Relaxed structures: amorphous Zr67Ta33

A learned potential made each cell by melting and quenching, and DFT then relaxed it at 0 K.

A cell of the glass, with its volume free (Ta34Zr69), relaxed in r2SCAN:
103
Lattice="13.0544 0 0 0 13.0544 0 0 0 13.0544" pbc="T T T"
Ta 9.108 3.754 0.015
Zr 2.453 3.612 0.121
Zr 4.28 10.283 0.319
Zr 7.358 1.074 0.413
Zr 5.83 4.508 0.541
Zr 12.313 3.367 0.742
Zr 0.704 6.206 0.836
Zr 2.314 0.869 1.132
Zr 9.49 8.504 1.257
Zr 7.255 10.821 1.392
Zr 5.677 7.649 1.464
Ta 11.19 11.2 1.776
Zr 12.584 0.623 2.043
Ta 2.612 8.274 2.008
Ta 3.474 5.583 2.145
Zr 1.728 11.071 2.102
Zr 4.965 12.829 2.147
Ta 4.235 2.808 2.292
Zr 8.494 5.615 2.306
Zr 9.938 2.43 2.412
Zr 12.553 8.603 2.548
Ta 8.844 12.871 2.533
Ta 11.37 5.287 2.694
Ta 1.441 3.416 2.928
Zr 7.031 2.43 3.067
Ta 4.691 10.057 3.158
Zr 5.932 5.344 3.631
Zr 7.285 8.611 3.705
Zr 0.95 6.248 3.852
Zr 9.893 10.22 3.972
Zr 1.488 0.575 4.218
Ta 11.978 2.892 4.249
Ta 4.158 7.456 4.345
Ta 12.798 11.018 4.309
Zr 9.977 7.133 4.521
Zr 6.875 11.878 4.518
Zr 10.845 13.039 4.509
Ta 9.429 4.202 4.712
Ta 1.961 9.186 4.681
Zr 4.28 1.762 4.83
Ta 3.341 4.562 4.821
Ta 8.498 1.633 5.301
Ta 12.313 8.464 5.418
Zr 3.729 11.721 5.428
Zr 6.572 3.742 5.937
Zr 1.108 3.136 6.023
Ta 7.504 6.797 6.013
Zr 12.033 5.383 6.061
Zr 5.7 9.487 6.126
Ta 2.144 6.61 6.345
Ta 8.573 9.45 6.383
Ta 12.695 0.496 6.623
Ta 5.796 0.666 6.782
Zr 8.904 12.521 6.839
Ta 10.848 2.527 6.955
Zr 1.168 11.011 6.954
Ta 2.523 0.808 7.145
Zr 4.855 6.393 7.139
Zr 11.297 10.71 7.138
Ta 9.263 4.854 7.31
Ta 3.236 9.061 7.456
Zr 4.087 3.321 7.629
Zr 10.353 7.688 7.762
Zr 0.371 8.02 7.976
Zr 8.115 2.171 8.282
Ta 1.596 4.774 8.349
Zr 6.438 11.468 8.413
Zr 6.683 4.795 8.647
Zr 7.232 7.98 8.632
Ta 3.612 11.817 8.593
Ta 0.05 2.372 8.718
Zr 11.753 5.13 8.939
Zr 8.982 10.474 9.215
Zr 10.995 0.144 9.389
Zr 0.761 12.558 9.367
Zr 5.351 1.222 9.627
Zr 2.923 6.881 9.578
Ta 1.754 9.773 9.781
Zr 4.593 9.396 10.149
Ta 11.991 10.122 10.096
Zr 2.606 1.892 10.188
Zr 9.009 5.472 10.244
Zr 8.261 0.263 10.549
Zr 10.473 2.914 10.502
Zr 4.155 4.246 10.779
Zr 12.928 7.286 10.782
Zr 9.903 8.238 10.904
Zr 0.871 4.525 11.042
Zr 6.012 6.478 10.978
Zr 7.108 3.218 11.188
Zr 2.859 12.147 11.54
Zr 0.089 1.584 11.581
Zr 5.86 12.034 11.596
Zr 7.097 9.281 11.732
Zr 9.664 11.101 12.221
Zr 3.495 6.9 12.51
Zr 1.539 9.169 12.536
Zr 12.928 11.869 12.489
Ta 4.671 1.73 12.673
Zr 10.906 6.016 12.769
Ta 8.007 6.515 12.826
Ta 11.853 9.177 12.782
Zr 10.341 0.884 12.904

A cell of the glass, with its volume free (Ta32Zr65), relaxed in r2SCAN:
97
Lattice="12.8016 0 0 0 12.8016 0 0 0 12.8016" pbc="T T T"
Ta 8.704 0.334 0.002
Ta 8.381 9.116 0
Ta 11.009 7.917 0.109
Zr 5.748 10.9 0.222
Zr 8.958 6.02 0.29
Zr 11.694 1.336 0.448
Zr 10.734 10.919 0.553
Zr 11.992 4.44 0.684
Zr 9.253 3.016 1.248
Ta 3.307 12.27 1.235
Zr 2.277 4.826 1.445
Zr 0.646 9.474 1.488
Zr 3.656 8.301 1.691
Zr 4.373 2.484 1.826
Zr 6.78 4.588 1.867
Zr 8.031 11.074 2.215
Zr 6.824 1.083 2.281
Zr 1.421 1.872 2.296
Zr 6.941 8.128 2.344
Ta 12.419 6.897 2.46
Ta 9.797 0.402 2.683
Zr 10.065 8.73 2.762
Ta 4.715 5.849 2.991
Zr 12.693 12.199 3.054
Ta 11.456 2.537 3.187
Zr 10.037 5.492 3.342
Zr 5.28 11.26 3.332
Ta 2.502 10.35 3.594
Ta 0.372 4.586 3.722
Ta 2.14 6.828 3.863
Ta 3.018 3.728 4.123
Zr 3.353 0.584 4.281
Ta 8.91 2.907 4.289
Ta 0.005 9.228 4.267
Zr 5.947 3.173 4.554
Zr 7.162 6.254 4.627
Zr 4.777 8.362 4.724
Ta 8.121 0.144 4.792
Zr 10.395 10.917 5.015
Ta 0.952 2.026 5.209
Zr 7.401 9.943 5.24
Zr 10.903 0.897 5.504
Ta 9.56 8.025 5.591
Ta 4.142 5.716 5.706
Zr 12.167 6.837 5.664
Zr 0.918 11.681 5.816
Zr 11.501 3.827 5.933
Ta 4.018 10.855 5.916
Zr 5.765 0.28 6.164
Zr 2.057 8.515 6.287
Zr 9.143 5.225 6.446
Zr 1.498 5.011 6.52
Zr 3.846 2.647 6.887
Zr 7.763 2.336 7.1
Zr 6.172 4.786 7.368
Zr 7.278 7.534 7.437
Zr 12.04 9.571 7.379
Zr 2.766 0.029 7.774
Ta 5.996 10.375 7.78
Zr 8.711 12.444 7.82
Ta 0.838 2.341 7.866
Zr 8.982 9.777 7.947
Ta 11.888 12.58 7.864
Zr 4.434 7.612 7.992
Ta 10.489 7.252 8.274
Zr 10.48 2.147 8.428
Zr 11.991 4.709 8.776
Zr 3.292 4.836 8.891
Zr 3.154 10.027 8.901
Zr 0.808 7.41 9.192
Zr 5.606 0.029 9.284
Zr 8.76 4.638 9.362
Ta 5.83 3.058 9.543
Zr 0.74 11.331 9.58
Ta 3.215 2.015 9.954
Ta 5.878 5.89 10.111
Ta 8.217 1.545 10.232
Zr 10.623 9.47 10.307
Zr 0.29 1.527 10.446
Zr 8.365 7.538 10.427
Zr 5.658 9.266 10.426
Zr 10.734 12.575 10.598
Zr 7.911 11.229 10.762
Ta 11.188 6.141 10.912
Zr 3.353 7.087 10.899
Zr 1.145 4.394 11.031
Ta 3.275 12.329 11.149
Ta 10.466 3.115 11.206
Ta 0.189 9.284 11.465
Zr 7.294 3.775 11.904
Zr 4.253 4.295 11.939
Zr 5.593 1.192 12.084
Zr 2.878 9.788 12.12
Ta 2.409 2.022 12.536
Zr 1.037 6.914 12.699
Zr 5.885 7.111 12.693
Zr 0.754 12.15 12.73

A cell of the glass, with its volume free (Ta34Zr69), relaxed in r2SCAN:
103
Lattice="13.0641 0 0 0 13.0641 0 0 0 13.0641" pbc="T T T"
Ta 0.616 7.969 0.218
Zr 7.688 6.031 0.373
Ta 8.385 11.403 0.35
Zr 0.923 10.79 0.6
Ta 4.522 1.06 0.88
Zr 9.7 1.649 0.918
Zr 2.071 2.874 0.858
Zr 10.786 7.12 0.948
Zr 12.946 0.372 0.962
Ta 2.723 6.34 1.009
Zr 4.842 4.762 1.65
Zr 7.02 0.555 2
Zr 10.607 11.87 2.028
Ta 4.924 7.916 2.057
Zr 3.411 11.441 2.206
Zr 8.991 9.213 2.254
Zr 6.269 10.596 2.331
Zr 12.349 2.907 2.398
Ta 2.131 8.736 2.514
Zr 7.462 3.696 2.617
Zr 0.242 6.148 2.576
Zr 12.21 9.077 2.756
Zr 10.12 4.925 2.982
Zr 1.984 1.006 3.104
Ta 4.647 2.213 3.214
Zr 7.252 6.79 3.515
Zr 0.458 11.408 3.762
Zr 9.378 2.077 3.893
Zr 2.058 3.962 3.929
Ta 3.32 6.671 4.008
Ta 8.412 12.197 4.002
Ta 11.57 0.333 4.204
Zr 10.507 7.314 4.32
Zr 5.261 12.557 4.485
Ta 5.201 4.57 4.578
Zr 4.252 9.439 4.715
Ta 10.502 10.655 4.735
Zr 7.34 9.686 4.983
Zr 1.226 8.857 5.337
Zr 6.703 1.9 5.371
Zr 11.386 3.523 5.466
Zr 0.272 5.999 5.513
Ta 0.585 1.533 5.558
Zr 8.31 4.701 5.629
Zr 2.524 12.392 5.617
Ta 3.544 2.277 5.832
Ta 5.799 6.79 6.151
Ta 8.682 7.699 6.366
Zr 9.863 0.845 6.5
Zr 3.097 5.283 6.636
Zr 11.576 8.907 6.76
Zr 12.362 12.13 6.793
Zr 7.233 12.298 6.853
Ta 5.797 3.992 7.271
Zr 4.471 10.92 7.369
Zr 0.518 3.626 7.516
Zr 9.293 10.622 7.537
Ta 4.829 0.707 7.632
Zr 10.875 5.831 7.628
Zr 3.273 8.167 7.569
Zr 1.312 10.487 8.046
Zr 1.848 0.74 8.117
Zr 6.677 8.943 8.067
Ta 7.749 5.908 8.234
Ta 9.52 3.419 8.269
Zr 0.469 7.412 8.283
Zr 7.105 1.835 8.851
Zr 3.694 3.18 8.882
Zr 11.834 1.519 9.012
Ta 9.608 8.084 9.047
Ta 9.31 0.06 9.241
Zr 4.662 6.208 9.176
Ta 6.045 12.048 9.509
Ta 1.501 5.114 9.581
Zr 11.43 10.48 9.568
Zr 3.177 11.88 10.087
Ta 11.811 4.179 10.154
Zr 4.659 9.235 10.298
Ta 9.432 5.514 10.435
Zr 6.632 4.318 10.454
Zr 8.273 10.507 10.531
Ta 7.153 7.301 10.57
Zr 0.295 12.493 10.743
Zr 1.392 2.333 10.759
Zr 11.999 7.14 10.845
Zr 1.294 9.554 10.768
Ta 9.537 2.487 10.931
Zr 4.62 1.351 10.984
Ta 2.389 7.099 11.155
Zr 7.554 0.527 11.735
Zr 3.58 4.276 11.775
Zr 10.568 12.763 11.82
Ta 9.294 8.138 11.896
Ta 12.081 2.343 12.273
Ta 4.943 6.752 12.271
Zr 5.246 11.666 12.437
Zr 0.446 5.016 12.585
Zr 11.233 9.96 12.649
Ta 2.478 13.013 12.743
Zr 6.655 8.975 12.924
Zr 6.88 3.015 12.981
Zr 10.422 4.468 13.034
Ta 3.427 9.171 13.031

A cell of the glass, with its volume free (Ta32Zr65), relaxed in r2SCAN:
97
Lattice="12.813 0 0 0 12.813 0 0 0 12.813" pbc="T T T"
Ta 12.174 5.145 0.109
Zr 12.709 1.361 0.244
Ta 10.566 7.624 0.305
Zr 12.261 10.092 0.316
Ta 9.447 10.349 0.344
Zr 8.623 0.472 0.679
Zr 2.581 5.647 0.787
Zr 5.306 0.829 0.93
Zr 2.327 9.091 1.023
Ta 6.803 10.879 1.106
Zr 2.66 2.399 1.165
Ta 5.208 8.762 1.155
Zr 1.935 12.126 1.224
Ta 5.07 3.845 1.515
Zr 10.141 3.044 1.664
Ta 7.777 5.055 1.998
Zr 8.027 8.081 2.009
Zr 0.161 7.147 2.057
Zr 11.447 12.429 2.241
Zr 0.373 3.702 2.425
Ta 7.306 2.423 2.638
Zr 5.013 6.574 2.708
Zr 10.955 9.197 2.899
Zr 4.219 11.39 2.884
Zr 10.355 6.146 3.01
Zr 8.853 11.023 3.148
Ta 6.663 12.719 3.414
Ta 3.212 4.231 3.599
Zr 1.295 0.638 3.715
Zr 0.875 10.358 3.739
Ta 9.31 0.997 3.908
Zr 4.4 1.623 4.008
Zr 3.393 8.859 3.957
Ta 1.872 6.364 4.244
Ta 6.042 4.281 4.274
Ta 11.751 1.901 4.378
Zr 6.323 9.488 4.355
Ta 7.643 6.514 4.514
Zr 9.15 3.846 4.667
Zr 12.202 4.778 5.041
Ta 8.979 8.813 5.076
Zr 12.337 7.907 5.226
Zr 11.126 11.604 5.192
Zr 4.606 6.568 5.59
Zr 1.612 2.786 5.726
Zr 6.939 1.941 5.848
Ta 5.665 11.998 5.947
Ta 8.415 11.911 5.957
Zr 2.908 11.336 6.159
Zr 4.328 3.692 6.576
Zr 9.96 6.148 6.588
Ta 2.198 8.084 6.569
Zr 9.924 1.629 6.848
Zr 0.189 0.425 6.882
Ta 7.114 4.904 6.936
Ta 1.64 5.415 6.94
Ta 0.4 10.24 6.857
Ta 7.098 7.636 7.03
Ta 4.72 9.169 7.041
Ta 4.087 0.985 7.254
Zr 10.427 9.334 7.402
Zr 12.195 3.644 7.971
Zr 7.61 10.13 8.066
Ta 7.31 0.228 8.225
Zr 12.574 7.547 8.259
Zr 4.177 6.248 8.445
Zr 10.248 12.018 8.556
Zr 2.313 2.873 8.801
Ta 1.972 12.292 8.787
Zr 5.993 2.787 8.893
Zr 9.085 3.939 8.918
Zr 4.76 11.546 9.032
Zr 8.896 7.136 9.197
Zr 2.549 9.218 9.205
Zr 5.744 8.508 9.616
Ta 12.561 10.606 9.553
Zr 12.528 1.141 9.872
Zr 6.661 5.483 10.02
Zr 1.751 5.848 10.007
Zr 11.456 5.721 10.225
Zr 9.102 1.351 10.353
Zr 10.34 9.268 10.582
Zr 5.941 0.825 10.967
Zr 7.775 11.421 10.966
Zr 2.887 1.072 11.127
Zr 4.148 3.947 11.419
Zr 1.551 11.179 11.422
Ta 10.985 3.112 11.49
Ta 1.129 3.468 11.511
Zr 3.868 7.525 11.547
Zr 0.456 7.835 11.581
Ta 10.903 12.226 11.572
Zr 7.537 8.404 11.913
Zr 9.133 5.43 12.108
Zr 4.526 10.795 12.075
Zr 7.308 3.225 12.345
Ta 5.993 5.959 12.791

A cell of the glass, with its volume free (Ta34Zr69), relaxed in r2SCAN:
103
Lattice="13.0699 0 0 0 13.0699 0 0 0 13.0699" pbc="T T T"
Zr 1.411 9.557 0.081
Ta 5.454 1.793 0.236
Zr 1.782 5.516 0.243
Zr 2.648 12.827 0.418
Zr 8.109 3.861 0.494
Zr 11.179 9.741 0.572
Zr 4.792 4.736 0.833
Ta 7.999 0.967 1.197
Ta 7.323 6.624 1.363
Zr 12.464 6.994 1.46
Zr 2.615 2.416 1.613
Ta 8.162 11.212 1.741
Ta 10.565 12.592 1.738
Ta 12.994 1.031 1.861
Ta 9.151 8.501 1.88
Zr 6.072 9.343 1.884
Zr 12.693 3.949 2.207
Zr 3.251 10.442 2.291
Ta 10.191 2.465 2.58
Zr 2.586 7.331 2.558
Zr 0.15 11.058 2.59
Zr 5.268 12.624 2.599
Zr 9.941 5.671 2.748
Zr 5.342 2.493 3.024
Ta 2.218 13.034 3.34
Zr 7.902 3.519 3.515
Zr 2.774 4.338 3.649
Zr 5.629 5.836 3.577
Zr 11.52 8.174 3.836
Zr 8.536 0.175 3.925
Zr 10.366 10.689 3.952
Ta 11.455 0.695 4.234
Zr 7.976 7.708 4.331
Zr 4.713 8.768 4.431
Zr 0.222 5.806 4.548
Zr 7.135 10.754 4.52
Zr 0.516 2.444 4.637
Zr 1.562 9.105 4.81
Ta 10.929 3.847 5.089
Zr 3.396 1.566 5.349
Zr 6.266 1.23 5.449
Ta 3.185 6.504 5.365
Zr 0.406 12.21 5.496
Zr 3.801 11.497 5.676
Ta 9.216 1.875 6.058
Zr 5.085 4.034 6.146
Zr 8.005 4.828 6.079
Ta 12.083 9.796 6.275
Zr 10.716 6.565 6.378
Ta 10.452 12.34 6.392
Zr 6.005 7.043 6.635
Zr 2.014 3.955 6.678
Zr 9.267 9.348 6.658
Ta 11.949 1.703 7.098
Ta 3.513 8.739 7.188
Zr 6.167 9.956 7.167
Zr 7.716 12.43 7.193
Zr 0.845 7.221 7.288
Ta 12.52 4.536 7.443
Zr 2.122 0.113 7.711
Ta 4.93 0.269 7.831
Ta 1.365 10.26 7.814
Ta 9.811 3.897 7.874
Zr 3.523 5.968 8.266
Ta 12.439 11.984 8.275
Zr 7.064 2.276 8.421
Zr 8.542 6.88 8.542
Ta 6.425 5.087 8.791
Zr 11.672 8.562 8.755
Zr 3.996 3.039 8.856
Zr 9.629 0.965 9
Ta 4.001 10.925 8.95
Ta 9.913 11.072 9.03
Zr 1.171 2.11 9.278
Ta 7.854 9.456 9.498
Zr 5.327 8.202 9.669
Zr 11.057 5.886 9.842
Ta 11.781 3.159 9.867
Zr 6.768 11.964 10.034
Zr 1.038 5.004 10.08
Zr 2.256 8.598 10.176
Zr 11.937 0.31 10.523
Zr 8.904 3.965 10.588
Zr 1.662 11.859 10.571
Zr 4.278 0.65 10.729
Ta 12.323 10.384 10.87
Ta 9.965 8.721 11.038
Zr 3.845 5.851 11.057
Zr 5.959 3.649 11.24
Zr 7.189 6.453 11.436
Ta 7.719 1.298 11.531
Zr 12.74 7.531 11.69
Ta 3.147 3.215 11.86
Zr 4.15 10.587 12.004
Zr 9.414 11.854 12.038
Zr 0.666 2.126 12.245
Zr 7.448 9.285 12.426
Zr 11.655 4.573 12.575
Zr 10.546 1.719 12.776
Ta 9.73 6.611 12.855
Ta 6.385 12.084 12.939
Zr 4.301 7.819 12.952
Ta 12.595 12.189 12.961
